Relaxed structures: In0.8125Ga0.1875As/In0.6875Al0.3125As on In0.625Al0.375As(001)

Each layer is strained to the substrate's lattice, and an alloy is one quasirandom cell.

A superlattice of the two layers (Al6As48Ga5In37), relaxed in r2SCAN:
96
Lattice="8.3835 0 0 0 8.3835 0 0 0 36.191" pbc="T T T"
Ga 4.211 4.214 0.8
In 8.364 4.208 0.753
In 4.208 8.369 0.82
In 8.357 8.364 0.862
As 2.184 4.192 2.188
As 2.112 0.004 2.348
As 6.202 4.284 2.278
As 6.258 8.279 2.435
In 2.138 2.148 3.817
In 6.251 2.136 3.812
In 2.126 6.239 3.815
Ga 6.244 6.236 3.815
As 8.281 6.266 5.214
As 0.002 2.101 5.304
As 4.282 6.187 5.331
As 4.196 2.197 5.421
Ga 4.216 4.212 6.819
In 8.371 4.208 6.819
In 4.207 8.363 6.826
In 8.364 8.355 6.821
As 2.201 4.207 8.243
As 6.191 4.193 8.272
As 6.278 0.001 8.403
As 2.103 8.377 8.374
In 2.141 2.147 9.886
In 6.251 2.145 9.893
In 2.138 6.244 9.88
In 6.249 6.242 9.887
As 8.378 2.134 11.403
As 0.002 6.248 11.374
As 4.207 2.211 11.526
As 4.193 6.183 11.497
In 4.21 8.373 12.936
In 8.357 8.366 12.896
Ga 4.212 4.217 12.974
In 8.365 4.209 12.996
As 2.082 0.002 14.417
As 2.211 4.196 14.4
As 6.175 4.288 14.489
As 6.293 8.288 14.507
In 2.14 2.093 15.955
In 6.248 2.091 15.957
In 2.131 6.296 15.96
Ga 6.244 6.297 15.956
As 0.004 2.102 17.443
As 8.281 6.28 17.355
As 4.288 6.395 17.474
As 4.192 1.987 17.565
In 4.208 4.212 18.952
In 8.364 4.213 18.951
Al 4.211 8.365 18.971
In 8.367 8.361 18.966
As 6.177 0.008 20.444
As 2.207 8.358 20.414
As 2.095 4.209 20.475
As 6.286 4.179 20.505
In 2.136 2.087 22.002
In 2.137 6.291 22.037
In 6.25 6.292 22.006
In 6.25 2.087 22.05
As 0.012 2.085 23.541
As 8.368 6.297 23.514
As 4.213 6.184 23.633
As 4.18 2.196 23.658
Al 4.208 4.207 25.092
In 8.362 4.207 25.087
In 4.21 8.368 25.078
In 8.358 8.368 25.083
As 2.202 4.294 26.52
As 6.175 4.19 26.608
As 2.094 8.282 26.585
As 6.282 0.002 26.674
In 2.131 2.103 27.98
Al 6.251 2.098 27.983
Al 2.129 6.283 27.978
Al 6.255 6.285 27.98
As 8.282 2.107 29.349
As 0.002 6.274 29.26
As 4.19 6.382 29.376
As 4.294 2 29.465
In 4.206 4.211 30.879
In 8.367 4.213 30.874
Al 4.207 8.364 30.872
In 8.369 8.361 30.872
As 2.208 0.01 32.317
As 6.174 8.362 32.342
As 2.093 4.178 32.403
As 6.29 4.207 32.43
In 6.252 2.077 33.923
In 2.135 6.301 33.91
In 2.135 2.079 33.959
In 6.252 6.303 33.954
As 0.012 6.329 35.427
As 8.365 2.053 35.456
As 4.183 6.201 35.54
As 4.216 2.186 35.57
